Relaxed structures: Pm-3m ScPd3(110) on Cmce Ga(001)

4 cells of ScPd3(110) on 5 of Ga(001), with [001] along [310]; the film is strained by −1.5% and −3.6% in the plane and +2.8% along its normal. The learned potential PET-MAD placed the film on the substrate, for up to three pairs of terminations. DFT then relaxed up to 6 Å on each side of the interface, with the rest of the substrate held and the rest of the film rigid, and the same atoms of each slab alone.

The interface (60 Ga, 60 Pd and 20 Sc atoms), relaxed in r2SCAN+rVV10:
140
Lattice="0.1473 7.6897 0 -10.9055 3.8449 0 0 0 40.32" pbc="T T F"
Ga -4.482 1.877 7.02
Ga -0.09 1.877 7.02
Ga -8.775 4.545 6.996
Ga -4.383 4.545 6.996
Ga 0.008 4.545 6.996
Ga -6.604 5.722 7.02
Ga -2.212 5.722 7.02
Ga -6.506 8.39 6.996
Ga -2.114 8.39 6.996
Ga -8.726 9.567 7.02
Ga -5.542 3.369 9.017
Ga -1.15 3.369 9.017
Ga -7.664 7.214 9.017
Ga -3.272 7.214 9.017
Ga -9.786 11.059 9.017
Ga -1.123 0.728 9.553
Ga -7.637 4.573 9.553
Ga -3.245 4.573 9.553
Ga -9.759 8.418 9.553
Ga -5.367 8.418 9.553
Ga -4.274 2.522 11.196
Ga -10.788 6.367 11.196
Ga -6.396 6.367 11.196
Ga -2.005 6.367 11.196
Ga -8.519 10.212 11.196
Ga -2.241 1.323 11.915
Ga -8.755 5.168 11.915
Ga -4.364 5.168 11.915
Ga 0.028 5.168 11.915
Ga -6.486 9.013 11.915
Ga -5.498 3.245 13.401
Ga -1.107 3.245 13.401
Ga -7.62 7.09 13.401
Ga -3.229 7.09 13.401
Ga -9.742 10.935 13.401
Ga -7.547 4.378 14.153
Ga -3.177 4.363 14.151
Ga -9.647 8.306 14.154
Ga -5.21 8.339 14.172
Ga -1.052 0.501 14.259
Ga -6.334 6.342 15.441
Ga -10.818 6.335 15.585
Ga -3.97 2.348 15.703
Ga -2.203 6.245 15.716
Ga -8.509 10.182 15.734
Ga -4.503 4.99 16.398
Ga -8.715 5.122 16.417
Ga -0.013 5.226 16.359
Ga -6.344 9.116 16.459
Ga -1.93 0.973 16.793
Ga -1.66 3.46 17.605
Ga -7.134 6.928 17.768
Ga -3.821 7.106 17.755
Ga -9.944 10.968 17.83
Ga -9.799 7.043 17.945
Ga -5.136 3.113 17.998
Pd -0.453 1.308 18.927
Pd -5.579 5.307 19.011
Pd -5.597 8.619 18.954
Pd -0.142 5.083 19.075
Ga -8.29 5.014 19.216
Ga -2.887 5.044 19.296
Ga -8.302 8.897 19.349
Ga -3.027 1.26 19.375
Pd -9.377 10.881 20.335
Pd -4.099 3.173 20.407
Pd -9.477 6.919 20.486
Pd -3.939 6.974 20.507
Sc -6.743 3.139 20.711
Sc -1.196 7.01 20.734
Sc -1.286 3.156 20.779
Sc -6.73 6.956 20.859
Pd -2.728 1.249 22.012
Pd -10.858 5.035 21.982
Pd -8.148 5.029 22.005
Pd -5.357 5.05 22.016
Pd -2.644 5.056 21.998
Pd -10.77 8.927 21.965
Pd -8.077 8.933 21.994
Pd -5.294 8.9 21.976
Pd -6.793 3.132 23.426
Pd -1.294 3.147 23.441
Pd -1.241 6.984 23.426
Sc -4.053 3.139 23.543
Sc -9.47 6.986 23.534
Pd -6.729 6.987 23.466
Sc -3.977 6.99 23.539
Sc -9.402 10.829 23.543
Pd -2.71 1.218 24.876
Pd 0.024 1.219 24.869
Pd -8.129 5.055 24.872
Pd -5.391 5.062 24.878
Pd -2.638 5.064 24.875
Pd -10.805 8.914 24.868
Pd -8.057 8.914 24.874
Pd -5.316 8.913 24.875
Sc -6.789 3.142 26.319
Pd -4.044 3.142 26.319
Sc -1.299 3.142 26.319
Pd -9.46 6.987 26.319
Sc -6.715 6.987 26.319
Pd -3.97 6.987 26.319
Sc -1.226 6.987 26.319
Pd -9.386 10.832 26.319
Pd -2.708 1.22 27.76
Pd -10.869 5.065 27.76
Pd -8.124 5.065 27.76
Pd -5.38 5.065 27.76
Pd -2.635 5.065 27.76
Pd -10.795 8.91 27.76
Pd -8.051 8.91 27.76
Pd -5.306 8.91 27.76
Pd -6.802 3.141 29.186
Sc -4.05 3.144 29.183
Pd -1.313 3.141 29.186
Sc -9.466 6.989 29.183
Pd -6.729 6.986 29.186
Sc -3.976 6.989 29.183
Pd -1.239 6.986 29.186
Sc -9.392 10.833 29.183
Pd -2.696 1.219 30.618
Pd -10.868 5.065 30.598
Pd -8.112 5.064 30.618
Pd -5.379 5.065 30.598
Pd -2.623 5.064 30.618
Pd -10.795 8.91 30.598
Pd -8.039 8.909 30.618
Pd -5.305 8.91 30.598
Pd -3.998 3.139 31.984
Sc -6.817 3.159 32.048
Sc -1.327 3.159 32.048
Pd -9.414 6.984 31.984
Sc -6.743 7.003 32.048
Pd -3.924 6.983 31.984
Sc -1.254 7.003 32.048
Pd -9.34 10.828 31.984
Pd -10.861 5.078 33.316
Pd -5.372 5.078 33.316
Pd -10.788 8.923 33.316
Pd -5.298 8.923 33.316

The strained slab of Pm-3m ScPd3(110) alone (60 Pd and 20 Sc atoms), relaxed in r2SCAN+rVV10:
80
Lattice="0.1473 7.6897 0 -10.9055 3.8449 0 0 0 28" pbc="T T F"
Pd -0.042 1.228 7
Pd -5.457 5.074 7
Pd 0.033 5.073 7
Pd -5.384 8.917 7
Pd -4.024 3.134 8.284
Sc -6.858 3.153 8.322
Sc -1.369 3.152 8.322
Pd -9.44 6.979 8.284
Sc -6.785 6.997 8.322
Pd -3.95 6.98 8.285
Sc -1.296 6.997 8.322
Pd -9.366 10.824 8.285
Pd -2.706 1.222 9.693
Pd -10.855 5.06 9.693
Pd -8.122 5.067 9.693
Pd -5.365 5.06 9.693
Pd -2.632 5.067 9.692
Pd -10.781 8.905 9.693
Pd -8.048 8.912 9.692
Pd -5.292 8.905 9.693
Pd -6.795 3.14 11.121
Pd -1.306 3.14 11.121
Pd -6.722 6.985 11.121
Pd -1.232 6.985 11.121
Sc -4.051 3.142 11.174
Sc -9.467 6.987 11.174
Sc -3.977 6.987 11.174
Sc -9.393 10.832 11.174
Pd -2.707 1.219 12.562
Pd -10.876 5.064 12.553
Pd -8.123 5.064 12.562
Pd -5.386 5.064 12.553
Pd -2.634 5.064 12.562
Pd -10.802 8.909 12.554
Pd -8.05 8.909 12.562
Pd -5.313 8.909 12.554
Sc -6.791 3.142 13.992
Pd -4.046 3.142 13.992
Sc -1.302 3.141 13.992
Pd -9.462 6.986 13.992
Sc -6.717 6.986 13.992
Pd -3.973 6.986 13.992
Sc -1.228 6.986 13.992
Pd -9.389 10.831 13.992
Pd -2.711 1.219 15.433
Pd -10.871 5.064 15.433
Pd -8.127 5.064 15.433
Pd -5.382 5.064 15.433
Pd -2.637 5.064 15.433
Pd -10.798 8.909 15.433
Pd -8.053 8.909 15.433
Pd -5.308 8.909 15.433
Pd -6.805 3.14 16.86
Sc -4.052 3.143 16.857
Pd -1.315 3.14 16.86
Sc -9.468 6.988 16.857
Pd -6.731 6.985 16.86
Sc -3.978 6.988 16.857
Pd -1.241 6.985 16.86
Sc -9.394 10.832 16.857
Pd -2.699 1.218 18.292
Pd -10.871 5.064 18.271
Pd -8.115 5.063 18.292
Pd -5.381 5.064 18.271
Pd -2.625 5.063 18.292
Pd -10.797 8.909 18.271
Pd -8.041 8.908 18.292
Pd -5.308 8.909 18.271
Pd -4 3.138 19.657
Sc -6.819 3.158 19.722
Sc -1.33 3.158 19.722
Pd -9.416 6.983 19.657
Sc -6.746 7.003 19.722
Pd -3.926 6.983 19.657
Sc -1.256 7.003 19.722
Pd -9.342 10.827 19.657
Pd -10.864 5.077 20.99
Pd -5.374 5.077 20.99
Pd -10.79 8.922 20.99
Pd -5.301 8.922 20.99

The interface (60 Ga, 60 Pd and 20 Sc atoms), relaxed in r2SCAN+rVV10:
140
Lattice="0.1473 7.6897 0 -10.9055 3.8449 0 0 0 40.32" pbc="T T F"
Ga -4.482 1.877 7.223
Ga -0.09 1.877 7.223
Ga -8.775 4.545 7.199
Ga -4.383 4.545 7.199
Ga 0.008 4.545 7.199
Ga -6.604 5.722 7.223
Ga -2.212 5.722 7.223
Ga -6.506 8.39 7.199
Ga -2.114 8.39 7.199
Ga -8.726 9.567 7.223
Ga -5.542 3.369 9.22
Ga -1.15 3.369 9.22
Ga -7.664 7.214 9.22
Ga -3.272 7.214 9.22
Ga -9.786 11.059 9.22
Ga -1.123 0.728 9.755
Ga -7.637 4.573 9.755
Ga -3.245 4.573 9.755
Ga -9.759 8.418 9.755
Ga -5.367 8.418 9.755
Ga -4.274 2.522 11.399
Ga -10.788 6.367 11.399
Ga -6.396 6.367 11.399
Ga -2.005 6.367 11.399
Ga -8.519 10.212 11.399
Ga -2.241 1.323 12.117
Ga -8.755 5.168 12.117
Ga -4.364 5.168 12.117
Ga 0.028 5.168 12.117
Ga -6.486 9.013 12.117
Ga -5.498 3.245 13.604
Ga -1.107 3.245 13.604
Ga -7.62 7.09 13.604
Ga -3.229 7.09 13.604
Ga -9.742 10.935 13.604
Ga -1.038 0.52 14.332
Ga -9.648 8.254 14.324
Ga -3.137 4.436 14.378
Ga -7.478 4.496 14.355
Ga -5.252 8.308 14.431
Ga -10.718 6.194 15.736
Ga -8.38 10.142 15.682
Ga -4.347 2.62 15.891
Ga -1.997 6.282 15.877
Ga -6.37 6.445 15.976
Ga -2.322 1.282 16.453
Ga 0.091 5.091 16.527
Ga -8.611 5.226 16.588
Ga -4.261 5.296 16.758
Ga -6.434 9.054 16.808
Ga -1.175 3.18 17.755
Ga -9.657 10.868 17.787
Ga -5.398 3.454 18.19
Ga -7.88 7.319 18.209
Ga -2.764 7.386 18.303
Ga -7.853 4.627 19
Ga -2.902 4.636 18.989
Ga -5.276 8.471 19.2
Ga -10.27 8.564 19.185
Ga -0.438 0.877 19.26
Pd -9.418 6.431 20.108
Pd -1.227 6.411 20.119
Pd -6.742 2.821 20.234
Pd -1.264 2.992 20.218
Pd -9.35 10.639 20.231
Pd -4.041 2.787 20.263
Pd -6.662 6.534 20.261
Pd -3.98 6.553 20.259
Pd -10.879 4.721 21.742
Pd -5.334 4.679 21.745
Sc -8.026 8.523 21.679
Pd -5.284 8.53 21.707
Sc -2.516 8.514 21.7
Pd -10.697 8.558 21.722
Sc -8.059 4.704 21.931
Sc -2.62 4.716 21.932
Pd -6.751 2.735 23.134
Pd -4.008 2.725 23.136
Pd -1.264 2.786 23.128
Pd -9.435 6.623 23.134
Pd -6.669 6.64 23.149
Pd -1.173 6.621 23.128
Pd -9.354 10.476 23.129
Pd -3.944 6.657 23.15
Sc -10.835 4.699 24.647
Pd -8.084 4.692 24.599
Sc -5.342 4.684 24.601
Pd -2.603 4.695 24.597
Sc -10.754 8.541 24.64
Pd -8.024 8.54 24.557
Pd -2.51 8.539 24.564
Sc -5.274 8.546 24.667
Pd -6.752 2.772 26.014
Pd -4.007 2.772 26.014
Pd -1.262 2.772 26.014
Pd -9.423 6.616 26.014
Pd -6.678 6.616 26.014
Pd -3.933 6.616 26.014
Pd -1.189 6.616 26.014
Pd -9.349 10.461 26.014
Pd -10.832 4.694 27.455
Sc -8.088 4.694 27.455
Pd -5.343 4.694 27.455
Sc -2.598 4.694 27.455
Pd -10.759 8.539 27.455
Sc -8.014 8.539 27.455
Pd -5.269 8.539 27.455
Sc -2.524 8.539 27.455
Pd -6.749 2.773 28.877
Pd -4.007 2.771 28.878
Pd -1.259 2.773 28.877
Pd -9.423 6.616 28.878
Pd -6.675 6.618 28.877
Pd -3.934 6.616 28.878
Pd -1.186 6.618 28.877
Pd -9.35 10.461 28.878
Sc -10.83 4.693 30.299
Pd -8.087 4.695 30.32
Sc -5.341 4.693 30.299
Pd -2.597 4.695 30.32
Sc -10.757 8.538 30.299
Pd -8.013 8.54 30.32
Sc -5.267 8.538 30.299
Pd -2.524 8.54 30.32
Pd -6.753 2.772 31.782
Pd -4.003 2.773 31.785
Pd -1.263 2.772 31.782
Pd -9.419 6.618 31.785
Pd -6.679 6.617 31.782
Pd -3.93 6.618 31.785
Pd -1.19 6.617 31.782
Pd -9.346 10.463 31.785
Sc -8.082 4.696 33.014
Sc -2.593 4.696 33.014
Sc -8.009 8.541 33.014
Sc -2.519 8.541 33.014
Pd -10.831 4.695 33.123
Pd -5.341 4.695 33.123
Pd -10.757 8.54 33.123
Pd -5.268 8.54 33.123

The strained slab of Pm-3m ScPd3(110) alone (60 Pd and 20 Sc atoms), relaxed in r2SCAN+rVV10:
80
Lattice="0.1473 7.6897 0 -10.9055 3.8449 0 0 0 25.92" pbc="T T F"
Pd -3.979 2.738 6.586
Pd -6.755 2.764 6.586
Pd -1.266 2.764 6.586
Pd -9.395 6.583 6.586
Pd -6.682 6.609 6.586
Pd -3.906 6.583 6.586
Pd -1.192 6.609 6.586
Pd -9.322 10.428 6.586
Sc -8.075 4.673 7.936
Sc -2.586 4.673 7.936
Sc -8.002 8.518 7.936
Sc -2.512 8.518 7.936
Pd -10.82 4.673 7.954
Pd -5.33 4.673 7.954
Pd -10.746 8.518 7.954
Pd -5.257 8.518 7.954
Pd -6.739 2.747 9.379
Pd -1.249 2.747 9.379
Pd -3.996 2.755 9.379
Pd -9.412 6.6 9.379
Pd -6.665 6.592 9.379
Pd -3.923 6.6 9.379
Pd -1.175 6.592 9.379
Pd -9.339 10.444 9.379
Sc -10.82 4.673 10.81
Pd -8.075 4.673 10.805
Sc -5.331 4.673 10.81
Pd -2.586 4.673 10.805
Sc -10.746 8.518 10.81
Pd -8.002 8.518 10.805
Sc -5.257 8.518 10.81
Pd -2.512 8.518 10.805
Pd -6.74 2.751 12.222
Pd -3.995 2.751 12.222
Pd -1.25 2.751 12.222
Pd -9.411 6.596 12.222
Pd -6.666 6.596 12.222
Pd -3.921 6.596 12.222
Pd -1.177 6.596 12.222
Pd -9.337 10.441 12.222
Pd -10.82 4.673 13.663
Sc -8.075 4.673 13.663
Pd -5.331 4.673 13.663
Sc -2.586 4.673 13.663
Pd -10.747 8.518 13.663
Sc -8.002 8.518 13.663
Pd -5.257 8.518 13.663
Sc -2.512 8.518 13.663
Pd -6.737 2.753 15.085
Pd -3.995 2.751 15.086
Pd -1.247 2.753 15.085
Pd -9.411 6.596 15.086
Pd -6.663 6.598 15.085
Pd -3.922 6.596 15.086
Pd -1.174 6.598 15.085
Pd -9.338 10.441 15.086
Sc -10.818 4.673 16.508
Pd -8.075 4.675 16.529
Sc -5.329 4.673 16.508
Pd -2.585 4.675 16.529
Sc -10.745 8.517 16.508
Pd -8.001 8.52 16.529
Sc -5.255 8.517 16.508
Pd -2.511 8.52 16.529
Pd -6.741 2.752 17.991
Pd -3.991 2.753 17.993
Pd -1.251 2.752 17.991
Pd -9.407 6.598 17.993
Pd -6.667 6.597 17.991
Pd -3.918 6.598 17.993
Pd -1.178 6.597 17.991
Pd -9.334 10.442 17.993
Sc -8.07 4.675 19.222
Sc -2.581 4.675 19.222
Sc -7.997 8.52 19.222
Sc -2.507 8.52 19.222
Pd -10.819 4.675 19.331
Pd -5.329 4.675 19.331
Pd -10.745 8.52 19.331
Pd -5.255 8.52 19.331

The interface (60 Ga, 60 Pd and 20 Sc atoms), relaxed in r2SCAN+rVV10:
140
Lattice="0.1473 7.6897 0 -10.9055 3.8449 0 0 0 40.32" pbc="T T F"
Ga -8.775 4.545 7.128
Ga -4.383 4.545 7.128
Ga 0.008 4.545 7.128
Ga -6.506 8.39 7.128
Ga -2.114 8.39 7.128
Ga -4.482 1.877 7.152
Ga -0.09 1.877 7.152
Ga -6.604 5.722 7.152
Ga -2.212 5.722 7.152
Ga -8.726 9.567 7.152
Ga -5.542 3.369 9.149
Ga -1.15 3.369 9.149
Ga -7.664 7.214 9.149
Ga -3.272 7.214 9.149
Ga -9.786 11.059 9.149
Ga -1.123 0.728 9.685
Ga -7.637 4.573 9.685
Ga -3.245 4.573 9.685
Ga -9.759 8.418 9.685
Ga -5.367 8.418 9.685
Ga -4.274 2.522 11.328
Ga -10.788 6.367 11.328
Ga -6.396 6.367 11.328
Ga -2.005 6.367 11.328
Ga -8.519 10.212 11.328
Ga -2.241 1.323 12.046
Ga -8.755 5.168 12.046
Ga -4.364 5.168 12.046
Ga 0.028 5.168 12.046
Ga -6.486 9.013 12.046
Ga -5.498 3.245 13.533
Ga -1.107 3.245 13.533
Ga -7.62 7.09 13.533
Ga -3.229 7.09 13.533
Ga -9.742 10.935 13.533
Ga -5.234 8.282 14.242
Ga -7.537 4.387 14.265
Ga -3.12 4.452 14.314
Ga -9.682 8.208 14.29
Ga -1.036 0.537 14.372
Ga -4.255 2.504 15.745
Ga -6.351 6.313 15.724
Ga -8.528 10.056 15.713
Ga -0.023 2.548 15.819
Ga -2.08 6.381 15.908
Ga -8.835 5.228 16.341
Ga -6.394 9.041 16.457
Ga -4.317 5.191 16.616
Ga 0.044 5.239 16.581
Ga -2.222 1.429 16.696
Ga -7.567 7.215 17.833
Ga -9.471 10.937 17.929
Ga -5.534 3.216 17.961
Ga -0.924 3.425 18.186
Ga -3.16 7.31 18.214
Ga -7.499 4.677 18.496
Ga -0.672 0.614 18.945
Ga -3.349 4.405 18.97
Ga -9.45 8.335 19.104
Ga -5.457 8.342 19.079
Pd -10.308 6.305 20.184
Pd -4.516 6.335 20.191
Pd -4.699 2.629 20.267
Pd -10.06 10.373 20.304
Sc -7.464 2.64 20.457
Sc -2.05 2.506 20.611
Sc -1.833 6.34 20.632
Sc -7.4 6.483 20.587
Pd -5.964 8.356 21.735
Pd -0.659 0.626 21.847
Pd -6.036 4.531 21.776
Pd -3.314 4.483 21.829
Pd -0.516 4.455 21.824
Pd -8.812 4.559 21.777
Pd -3.281 8.319 21.835
Pd -8.751 8.362 21.753
Pd -7.391 6.444 23.246
Pd -7.317 10.275 23.185
Sc -4.73 2.577 23.335
Pd -1.978 2.566 23.271
Sc -10.133 6.409 23.334
Sc -4.659 6.418 23.328
Pd -1.906 6.394 23.274
Sc -10.049 10.27 23.338
Pd -0.64 0.648 24.694
Pd -8.792 4.492 24.676
Pd -6.068 4.498 24.672
Pd -3.318 4.491 24.695
Pd -0.57 4.488 24.695
Pd -3.234 8.331 24.692
Pd -8.721 8.35 24.67
Pd -5.989 8.354 24.664
Pd -4.722 2.572 26.124
Sc -1.977 2.572 26.124
Pd -10.138 6.417 26.124
Sc -7.393 6.417 26.124
Pd -4.649 6.417 26.124
Sc -1.904 6.417 26.124
Pd -10.064 10.262 26.124
Sc -7.32 10.262 26.124
Pd -0.642 0.65 27.565
Pd -8.803 4.495 27.565
Pd -6.058 4.495 27.565
Pd -3.313 4.495 27.565
Pd -0.568 4.495 27.565
Pd -8.729 8.339 27.565
Pd -5.984 8.339 27.565
Pd -3.239 8.339 27.565
Sc -4.721 2.571 28.994
Pd -1.977 2.573 28.973
Sc -10.137 6.416 28.994
Pd -7.393 6.418 28.973
Sc -4.647 6.416 28.994
Pd -1.903 6.418 28.973
Sc -10.063 10.261 28.994
Pd -7.319 10.263 28.973
Pd -0.643 0.65 30.391
Pd -8.8 4.497 30.39
Pd -6.059 4.495 30.391
Pd -3.31 4.497 30.39
Pd -0.569 4.495 30.391
Pd -8.726 8.342 30.39
Pd -5.985 8.34 30.391
Pd -3.236 8.342 30.39
Pd -4.721 2.573 31.806
Pd -10.137 6.418 31.806
Pd -4.647 6.418 31.806
Pd -10.063 10.263 31.806
Sc -1.975 2.571 31.859
Sc -7.391 6.416 31.859
Sc -1.902 6.416 31.859
Sc -7.318 10.261 31.859
Pd -0.653 0.655 33.199
Pd -8.791 4.487 33.197
Pd -6.069 4.5 33.199
Pd -3.301 4.487 33.197
Pd -0.58 4.5 33.199
Pd -8.717 8.332 33.197
Pd -5.996 8.344 33.199
Pd -3.228 8.332 33.197

The strained slab of Pm-3m ScPd3(110) alone (60 Pd and 20 Sc atoms), relaxed in r2SCAN+rVV10:
80
Lattice="0.1473 7.6897 0 -10.9055 3.8449 0 0 0 25.92" pbc="T T F"
Pd -4.72 2.557 6.571
Pd -10.136 6.402 6.571
Pd -4.647 6.402 6.571
Pd -10.063 10.246 6.571
Sc -1.975 2.557 6.714
Sc -7.391 6.402 6.714
Sc -1.902 6.402 6.714
Sc -7.318 10.246 6.714
Pd -0.638 0.631 7.897
Pd -8.803 4.482 7.896
Pd -6.054 4.476 7.897
Pd -3.313 4.482 7.896
Pd -0.564 4.476 7.897
Pd -8.729 8.327 7.896
Pd -5.98 8.321 7.897
Pd -3.24 8.327 7.896
Sc -4.721 2.557 9.449
Pd -1.976 2.557 9.373
Sc -10.136 6.402 9.449
Pd -7.392 6.402 9.373
Sc -4.647 6.402 9.449
Pd -1.902 6.402 9.373
Sc -10.063 10.246 9.449
Pd -7.318 10.246 9.373
Pd -0.644 0.634 10.816
Pd -8.797 4.479 10.816
Pd -6.06 4.479 10.816
Pd -3.308 4.479 10.816
Pd -0.57 4.479 10.816
Pd -8.724 8.324 10.816
Pd -5.986 8.324 10.816
Pd -3.234 8.324 10.816
Pd -4.721 2.557 12.257
Sc -1.976 2.557 12.257
Pd -10.137 6.402 12.257
Sc -7.392 6.402 12.257
Pd -4.647 6.402 12.257
Sc -1.902 6.402 12.257
Pd -10.063 10.246 12.257
Sc -7.318 10.246 12.257
Pd -0.641 0.634 13.698
Pd -8.801 4.479 13.698
Pd -6.056 4.479 13.698
Pd -3.312 4.479 13.698
Pd -0.567 4.479 13.698
Pd -8.728 8.324 13.698
Pd -5.983 8.324 13.698
Pd -3.238 8.324 13.698
Sc -4.719 2.555 15.127
Pd -1.975 2.557 15.106
Sc -10.135 6.4 15.127
Pd -7.391 6.402 15.106
Sc -4.646 6.4 15.127
Pd -1.902 6.402 15.106
Sc -10.062 10.245 15.127
Pd -7.318 10.247 15.106
Pd -0.641 0.634 16.524
Pd -8.798 4.481 16.522
Pd -6.057 4.479 16.524
Pd -3.309 4.481 16.522
Pd -0.568 4.479 16.524
Pd -8.725 8.326 16.522
Pd -5.984 8.324 16.524
Pd -3.235 8.326 16.522
Pd -4.72 2.557 17.938
Pd -10.135 6.402 17.938
Pd -4.646 6.402 17.938
Pd -10.062 10.247 17.938
Sc -1.974 2.555 17.992
Sc -7.39 6.4 17.992
Sc -1.9 6.4 17.992
Sc -7.316 10.245 17.992
Pd -0.652 0.639 19.331
Pd -8.79 4.472 19.329
Pd -6.068 4.484 19.331
Pd -3.3 4.472 19.329
Pd -0.578 4.484 19.331
Pd -8.716 8.317 19.329
Pd -5.994 8.329 19.331
Pd -3.226 8.317 19.329
